Relaxed structures from a DFT study of interstitial B at the perfect 60° dislocation in Si (Fd-3m)

They can include metastable forms and reference structures, such as a clean host or a free molecule. Learned potentials proposed many of the starting structures, and made any amorphous part.

The defect in the dipole's cell (BSi576, charge +1), relaxed in r2SCAN:
577
Lattice="18.2425 -18.9558 -1.0481 21.6862 18.9558 0.6063 0 0 15.3992" pbc="T T T"
Si 23.626 -0.223 -0.226
Si 17.639 -2.759 -0.06
Si 19.811 -16.199 0.007
Si 22.099 -15.404 0.021
Si 15.488 -3.601 0.007
Si 22.21 -3.452 -0.023
Si 24.529 -2.672 0.009
Si 26.207 -0.602 -0.015
Si 15.463 -15.427 0.063
Si 15.633 -13.074 0.132
Si 22.269 -13.036 0.071
Si 24.545 -12.278 0.112
Si 17.843 -12.237 0.086
Si 17.905 -9.871 0.105
Si 24.598 -9.883 0.111
Si 20.124 -9.054 0.082
Si 13.502 -6.839 0.144
Si 20.094 -6.674 0.053
Si 26.866 -6.673 0.13
Si 15.646 -5.954 0.087
Si 22.327 -5.862 0.057
Si 11.307 -3.18 0.143
Si 13.532 -9.159 0.172
Si 26.859 -9.096 0.171
Si 29.125 -5.803 0.193
Si 29.153 -3.358 0.158
Si 11.33 -9.895 0.337
Si 10.894 -0.933 0.331
Si 31.568 -2.657 0.354
Si 32.211 -0.336 0.444
Si 9.134 -6.142 0.479
Si 38.787 -0.423 0.51
Si 34.488 0.396 0.514
Si 6.919 -6.778 0.601
Si 9.151 -3.857 0.586
Si 34.924 2.733 0.725
Si 4.995 -2.745 0.754
Si 30.698 3.816 0.866
Si 33.002 6.751 0.874
Si 5.433 -0.41 0.968
Si 7.709 0.306 1.038
Si 1.139 0.414 0.971
Si 30.782 6.106 0.991
Si 8.396 2.614 1.133
Si 28.599 9.873 1.136
Si 28.997 0.89 1.16
Si 28.52 3.136 1.299
Si 10.84 3.28 1.341
Si 24.486 3.631 1.298
Si 10.842 5.731 1.297
Si 26.445 6.838 1.322
Si 13.096 9.041 1.317
Si 26.399 9.153 1.303
Si 24.306 13.075 1.346
Si 17.675 5.915 1.429
Si 24.295 5.985 1.372
Si 13.096 6.619 1.36
Si 19.883 6.718 1.423
Si 19.837 9.08 1.396
Si 15.349 9.851 1.373
Si 22.044 9.894 1.374
Si 15.403 12.244 1.373
Si 22.098 12.25 1.394
Si 17.673 13.017 1.411
Si 24.461 15.425 1.416
Si 15.619 2.721 1.494
Si 22.323 2.812 1.518
Si 17.823 3.551 1.513
Si 17.84 15.385 1.461
Si 20.122 16.189 1.473
Si 13.978 -0.463 1.673
Si 20.516 -0.398 1.738
Si 16.115 0.387 1.663
Si 22.669 0.477 1.807
Si 18.743 -15.397 1.942
Si 18.786 -3.559 1.873
Si 14.386 -2.811 1.926
Si 20.977 -2.734 1.876
Si 16.503 -16.235 1.965
Si 18.922 -13.036 2
Si 21.163 -12.237 1.995
Si 21.223 -9.868 2.006
Si 16.798 -9.095 2.034
Si 23.463 -9.085 2.024
Si 16.751 -6.74 2.009
Si 23.439 -6.702 1.995
Si 18.94 -5.919 1.968
Si 25.684 -5.927 2.042
Si 12.372 -3.91 2.046
Si 25.634 -3.547 2.008
Si 27.367 -0.513 2.006
Si 14.565 -12.264 2.063
Si 14.61 -9.926 2.092
Si 27.981 -9.94 2.116
Si 12.44 -6.193 2.121
Si 27.926 -2.78 2.123
Si 30.251 -6.653 2.15
Si 32.534 -5.898 2.248
Si 10.235 -9.168 2.301
Si 32.66 -3.513 2.29
Si 34.997 -2.766 2.347
Si 31.145 0.695 2.264
Si 10.234 -6.867 2.364
Si 35.488 -0.432 2.435
Si 5.87 -5.961 2.549
Si 8.131 -2.953 2.546
Si 37.758 0.383 2.451
Si 5.944 -3.635 2.646
Si 31.688 2.936 2.739
Si 33.908 3.609 2.657
Si 10.848 -0.902 2.776
Si 34.041 5.938 2.77
Si 2.184 -0.395 2.897
Si 4.474 0.405 2.936
Si 8.57 -0.672 2.959
Si 4.945 2.741 2.994
Si 29.706 6.823 2.97
Si 29.695 9.127 3.031
Si 7.294 3.458 3.06
Si 7.417 5.849 3.094
Si 27.54 6.047 3.232
Si 9.709 6.583 3.199
Si 11.973 9.875 3.226
Si 25.311 9.944 3.223
Si 12.148 2.616 3.322
Si 25.548 2.794 3.305
Si 14.288 5.867 3.306
Si 16.52 6.688 3.343
Si 23.189 6.736 3.309
Si 16.486 9.066 3.309
Si 23.14 9.092 3.285
Si 18.722 9.861 3.322
Si 18.779 12.229 3.334
Si 25.349 12.269 3.257
Si 21.017 13.036 3.33
Si 14.395 3.486 3.384
Si 21.181 3.585 3.437
Si 27.632 3.718 3.367
Si 21.003 5.937 3.356
Si 21.193 15.395 3.389
Si 23.437 16.224 3.37
Si 12.693 0.299 3.502
Si 19.001 2.758 3.451
Si 17.219 -0.425 3.631
Si 19.376 0.412 3.636
Si 23.934 -0.407 3.69
Si 26.09 0.482 3.713
Si 15.505 -3.603 3.848
Si 22.126 -3.56 3.822
Si 17.655 -2.765 3.792
Si 24.346 -2.758 3.85
Si 19.807 -16.194 3.858
Si 15.438 -15.432 3.893
Si 22.093 -15.395 3.869
Si 22.265 -13.03 3.919
Si 17.831 -12.253 3.933
Si 20.102 -9.087 3.929
Si 20.058 -6.721 3.898
Si 15.65 -5.958 3.94
Si 22.274 -5.928 3.902
Si 11.228 -3.002 3.856
Si 15.618 -13.078 3.968
Si 24.541 -12.275 3.959
Si 17.888 -9.892 3.953
Si 24.595 -9.883 3.96
Si 26.856 -9.103 4.025
Si 13.52 -6.874 4.047
Si 26.862 -6.684 3.995
Si 13.544 -9.185 4.051
Si 29.126 -5.84 4.074
Si 29.163 -3.421 4.075
Si 11.337 -9.908 4.193
Si 31.542 -2.667 4.208
Si 32.042 -0.316 4.211
Si 9.142 -6.101 4.316
Si 34.388 0.403 4.323
Si 6.927 -6.758 4.442
Si 9.142 -3.802 4.41
Si 38.796 -0.425 4.363
Si 34.888 2.733 4.55
Si 5.021 -2.748 4.62
Si 33.006 6.739 4.733
Si 1.125 0.421 4.815
Si 30.777 3.779 4.768
Si 5.534 -0.423 4.858
Si 30.791 6.08 4.858
Si 7.878 0.284 4.976
Si 8.429 2.62 4.994
Si 28.601 9.889 4.98
Si 26.423 6.858 5.124
Si 26.394 9.169 5.122
Si 10.855 3.287 5.2
Si 10.848 5.735 5.152
Si 24.3 5.931 5.217
Si 13.099 6.621 5.211
Si 13.096 9.042 5.172
Si 19.839 9.078 5.248
Si 15.349 9.85 5.226
Si 22.052 9.882 5.22
Si 15.404 12.241 5.228
Si 22.104 12.243 5.242
Si 24.314 13.069 5.207
Si 15.617 2.719 5.338
Si 28.693 2.979 5.328
Si 24.453 3.568 5.27
Si 17.675 5.908 5.28
Si 19.884 6.715 5.279
Si 17.673 13.015 5.261
Si 17.842 15.38 5.313
Si 24.478 15.423 5.279
Si 20.12 16.191 5.321
Si 22.302 2.757 5.367
Si 17.832 3.542 5.359
Si 13.845 -0.509 5.497
Si 16.01 0.372 5.499
Si 22.712 0.411 5.546
Si 20.552 -0.419 5.558
Si 18.771 -3.576 5.734
Si 20.954 -2.765 5.724
Si 27.25 -0.336 5.71
Si 16.479 -16.23 5.808
Si 18.729 -15.402 5.791
Si 21.157 -12.244 5.847
Si 23.423 -6.714 5.843
Si 18.937 -5.934 5.82
Si 12.303 -3.741 5.808
Si 25.558 -3.525 5.812
Si 14.391 -2.815 5.761
Si 18.914 -13.042 5.85
Si 14.585 -12.278 5.921
Si 21.215 -9.876 5.857
Si 16.8 -9.098 5.886
Si 23.456 -9.094 5.876
Si 16.752 -6.744 5.862
Si 12.394 -6.066 5.937
Si 25.66 -5.909 5.885
Si 27.806 -2.662 5.879
Si 14.627 -9.952 5.953
Si 27.982 -9.939 5.97
Si 30.255 -6.662 6.017
Si 10.241 -9.148 6.142
Si 32.534 -5.888 6.098
Si 32.664 -3.496 6.14
Si 10.227 -6.845 6.203
Si 34.999 -2.76 6.194
Si 35.451 -0.419 6.247
Si 31.362 0.649 6.229
Si 37.738 0.387 6.283
Si 5.888 -5.959 6.404
Si 8.194 -2.955 6.42
Si 29.086 0.883 6.417
Si 5.989 -3.629 6.51
Si 33.982 3.621 6.532
Si 31.795 2.935 6.633
Si 34.063 5.947 6.628
Si 2.163 -0.389 6.726
Si 4.434 0.417 6.745
Si 4.942 2.748 6.834
Si 29.703 6.848 6.812
Si 8.771 -0.73 6.916
Si 7.293 3.474 6.9
Si 7.415 5.859 6.939
Si 29.701 9.148 6.873
Si 9.708 6.587 7.05
Si 27.56 3.896 7.136
Si 27.496 6.179 7.055
Si 23.203 6.724 7.149
Si 23.147 9.083 7.133
Si 11.975 9.87 7.086
Si 25.329 9.914 7.08
Si 25.367 12.251 7.111
Si 12.154 2.585 7.179
Si 25.551 2.795 7.241
Si 14.397 3.473 7.233
Si 14.285 5.856 7.155
Si 21.016 5.92 7.201
Si 16.515 6.682 7.189
Si 16.486 9.061 7.156
Si 18.719 9.862 7.169
Si 18.778 12.228 7.182
Si 21.013 13.036 7.171
Si 21.187 15.394 7.232
Si 23.423 16.229 7.21
Si 19 2.747 7.303
Si 21.181 3.559 7.284
Si 17.223 -0.425 7.443
Si 12.754 0.272 7.424
Si 23.827 -0.407 7.512
Si 19.397 0.399 7.45
Si 25.962 0.445 7.533
Si 17.636 -2.765 7.639
Si 19.806 -16.199 7.705
Si 22.096 -15.404 7.72
Si 15.486 -3.601 7.707
Si 22.115 -3.566 7.671
Si 24.323 -2.745 7.692
Si 15.458 -15.433 7.767
Si 15.625 -13.083 7.833
Si 22.266 -13.036 7.77
Si 17.833 -12.252 7.787
Si 24.543 -12.278 7.812
Si 17.887 -9.893 7.806
Si 24.595 -9.883 7.811
Si 20.1 -9.09 7.782
Si 13.504 -6.835 7.844
Si 20.053 -6.727 7.752
Si 26.854 -6.665 7.83
Si 15.647 -5.954 7.786
Si 22.266 -5.932 7.753
Si 11.311 -3.181 7.843
Si 13.539 -9.153 7.873
Si 26.854 -9.091 7.872
Si 29.107 -5.778 7.897
Si 29.109 -3.316 7.858
Si 11.339 -9.884 8.039
Si 10.893 -0.935 8.031
Si 31.549 -2.642 8.056
Si 32.223 -0.328 8.15
Si 9.135 -6.145 8.18
Si 38.785 -0.421 8.209
Si 34.495 0.396 8.217
Si 6.919 -6.782 8.301
Si 9.155 -3.859 8.286
Si 34.921 2.733 8.433
Si 4.996 -2.745 8.452
Si 30.777 3.839 8.598
Si 33.016 6.766 8.577
Si 5.433 -0.41 8.666
Si 7.709 0.305 8.737
Si 1.137 0.415 8.671
Si 30.801 6.126 8.699
Si 8.396 2.614 8.832
Si 28.599 9.867 8.837
Si 29.04 0.917 8.861
Si 28.62 3.163 9.041
Si 10.841 3.277 9.04
Si 10.842 5.728 8.998
Si 26.434 6.823 9.033
Si 13.102 9.026 9.019
Si 26.398 9.141 9.003
Si 24.308 13.074 9.042
Si 17.675 5.913 9.123
Si 24.291 5.943 9.081
Si 13.099 6.609 9.06
Si 19.881 6.72 9.111
Si 19.838 9.082 9.089
Si 15.351 9.848 9.073
Si 22.045 9.896 9.053
Si 15.408 12.241 9.073
Si 22.1 12.251 9.081
Si 17.676 13.018 9.11
Si 24.462 15.425 9.113
Si 15.626 2.72 9.191
Si 22.306 2.758 9.228
Si 17.833 3.55 9.205
Si 24.454 3.588 9.184
Si 17.847 15.386 9.161
Si 20.126 16.191 9.171
Si 13.977 -0.464 9.372
Si 20.536 -0.416 9.423
Si 16.113 0.384 9.356
Si 22.707 0.413 9.414
Si 27.188 -0.288 9.494
Si 18.744 -15.399 9.644
Si 18.765 -3.572 9.582
Si 25.562 -3.51 9.645
Si 14.39 -2.812 9.629
Si 20.949 -2.762 9.571
Si 16.504 -16.237 9.668
Si 18.921 -13.039 9.701
Si 21.162 -12.24 9.697
Si 21.219 -9.873 9.707
Si 16.794 -9.101 9.737
Si 23.459 -9.086 9.726
Si 16.742 -6.747 9.713
Si 23.427 -6.706 9.69
Si 18.928 -5.932 9.669
Si 25.664 -5.896 9.728
Si 12.375 -3.909 9.749
Si 27.799 -2.617 9.719
Si 14.566 -12.265 9.766
Si 14.608 -9.928 9.795
Si 27.98 -9.938 9.812
Si 30.253 -6.661 9.827
Si 12.442 -6.192 9.823
Si 32.534 -5.896 9.942
Si 10.237 -9.166 10.003
Si 32.663 -3.509 9.976
Si 35.001 -2.767 10.043
Si 31.16 0.708 9.971
Si 10.236 -6.865 10.066
Si 35.49 -0.432 10.138
Si 5.871 -5.958 10.248
Si 8.133 -2.953 10.245
Si 37.76 0.382 10.155
Si 5.945 -3.633 10.345
Si 33.921 3.611 10.379
Si 10.849 -0.901 10.475
Si 31.709 2.937 10.481
Si 34.044 5.94 10.474
Si 2.184 -0.394 10.595
Si 4.473 0.406 10.635
Si 8.57 -0.671 10.658
Si 4.944 2.742 10.693
Si 29.707 6.826 10.674
Si 29.697 9.131 10.734
Si 7.293 3.459 10.759
Si 7.416 5.85 10.794
Si 27.539 6.054 10.944
Si 9.708 6.584 10.898
Si 11.974 9.87 10.916
Si 25.311 9.947 10.919
Si 12.149 2.616 11.02
Si 14.29 5.862 11.005
Si 20.997 5.945 11.042
Si 16.522 6.686 11.038
Si 23.168 6.779 10.973
Si 16.489 9.064 11.005
Si 23.129 9.121 10.971
Si 18.725 9.86 11.018
Si 18.783 12.228 11.031
Si 25.35 12.271 10.954
Si 21.02 13.035 11.023
Si 14.396 3.483 11.08
Si 21.173 3.592 11.121
Si 27.624 3.723 11.072
Si 21.196 15.394 11.085
Si 23.438 16.224 11.068
Si 12.694 0.299 11.201
Si 18.995 2.763 11.154
Si 25.521 2.846 11.186
Si 17.214 -0.425 11.324
Si 19.368 0.417 11.302
Si 23.923 -0.407 11.35
Si 26.061 0.51 11.417
Si 22.122 -3.556 11.518
Si 17.656 -2.764 11.501
Si 24.339 -2.752 11.535
Si 19.81 -16.195 11.559
Si 15.448 -15.433 11.601
Si 22.095 -15.395 11.571
Si 22.266 -13.029 11.62
Si 17.833 -12.252 11.635
Si 20.102 -9.086 11.631
Si 20.058 -6.72 11.599
Si 15.65 -5.959 11.644
Si 22.272 -5.924 11.601
Si 15.506 -3.604 11.557
Si 29.153 -3.392 11.64
Si 11.229 -3 11.557
Si 15.621 -13.079 11.671
Si 24.542 -12.272 11.66
Si 17.888 -9.891 11.655
Si 24.595 -9.878 11.659
Si 26.855 -9.093 11.718
Si 26.859 -6.669 11.669
Si 29.123 -5.821 11.72
Si 13.54 -9.188 11.754
Si 13.518 -6.876 11.751
Si 11.332 -9.914 11.896
Si 31.537 -2.662 11.882
Si 32.039 -0.314 11.912
Si 9.144 -6.095 12.017
Si 34.387 0.404 12.028
Si 6.93 -6.748 12.142
Si 9.144 -3.798 12.111
Si 38.799 -0.428 12.065
Si 5.021 -2.746 12.319
Si 34.902 2.73 12.261
Si 33 6.731 12.435
Si 1.127 0.42 12.516
Si 30.721 3.77 12.495
Si 5.534 -0.421 12.557
Si 30.783 6.072 12.563
Si 7.879 0.285 12.675
Si 8.429 2.621 12.692
Si 28.603 9.901 12.679
Si 10.848 5.736 12.85
Si 26.42 6.88 12.831
Si 26.399 9.187 12.822
Si 10.856 3.288 12.898
Si 24.261 6.043 12.893
Si 13.101 6.62 12.909
Si 13.098 9.042 12.865
Si 19.838 9.08 12.946
Si 15.351 9.849 12.922
Si 22.046 9.894 12.916
Si 15.406 12.24 12.921
Si 22.101 12.251 12.941
Si 24.313 13.071 12.905
Si 15.609 2.719 13.038
Si 17.672 5.911 12.978
Si 19.882 6.716 12.974
Si 17.675 13.013 12.959
Si 17.844 15.378 13.009
Si 24.478 15.424 12.978
Si 20.123 16.186 13.02
Si 22.648 0.48 13.123
Si 22.307 2.834 13.061
Si 28.612 2.987 13.074
Si 17.819 3.545 13.055
Si 24.436 3.73 13.108
Si 13.845 -0.509 13.197
Si 20.517 -0.395 13.24
Si 16.01 0.374 13.196
Si 27.325 -0.474 13.305
Si 18.796 -3.559 13.445
Si 20.986 -2.728 13.424
Si 16.49 -16.232 13.511
Si 18.737 -15.4 13.494
Si 21.161 -12.239 13.549
Si 23.431 -6.703 13.539
Si 18.949 -5.918 13.521
Si 12.299 -3.743 13.51
Si 25.609 -3.537 13.463
Si 14.387 -2.816 13.464
Si 27.887 -2.76 13.508
Si 18.919 -13.039 13.551
Si 14.582 -12.279 13.621
Si 21.22 -9.869 13.558
Si 16.804 -9.093 13.587
Si 23.46 -9.086 13.578
Si 16.761 -6.737 13.565
Si 12.39 -6.068 13.638
Si 25.672 -5.919 13.582
Si 14.629 -9.952 13.655
Si 27.982 -9.933 13.662
Si 30.253 -6.647 13.686
Si 10.232 -9.153 13.842
Si 32.534 -5.888 13.789
Si 32.66 -3.498 13.821
Si 10.224 -6.848 13.904
Si 34.998 -2.762 13.887
Si 35.452 -0.422 13.947
Si 31.325 0.636 13.93
Si 37.741 0.386 13.985
Si 5.888 -5.953 14.105
Si 8.193 -2.952 14.119
Si 29.033 0.868 14.123
Si 5.988 -3.624 14.21
Si 33.966 3.611 14.231
Si 31.772 2.922 14.334
Si 34.059 5.939 14.328
Si 2.165 -0.391 14.427
Si 4.436 0.417 14.446
Si 4.945 2.747 14.535
Si 29.688 6.841 14.508
Si 8.771 -0.727 14.616
Si 7.295 3.474 14.6
Si 7.417 5.86 14.638
Si 29.691 9.144 14.572
Si 27.49 6.148 14.75
Si 9.709 6.591 14.746
B 25.4 3.295 14.833
Si 27.327 3.858 14.845
Si 23.135 9.118 14.84
Si 11.974 9.88 14.772
Si 25.327 9.924 14.78
Si 25.366 12.259 14.811
Si 12.151 2.586 14.879
Si 14.392 3.476 14.935
Si 14.284 5.859 14.856
Si 21.01 5.932 14.904
Si 16.516 6.683 14.891
Si 23.185 6.774 14.852
Si 16.485 9.062 14.856
Si 18.72 9.859 14.871
Si 18.777 12.226 14.883
Si 21.013 13.032 14.877
Si 21.186 15.391 14.935
Si 23.422 16.228 14.911
Si 18.977 2.759 15.004
Si 21.155 3.57 14.982
Si 17.22 -0.42 15.145
Si 12.755 0.274 15.125
Si 25.273 1.41 15.106
Si 19.389 0.417 15.152
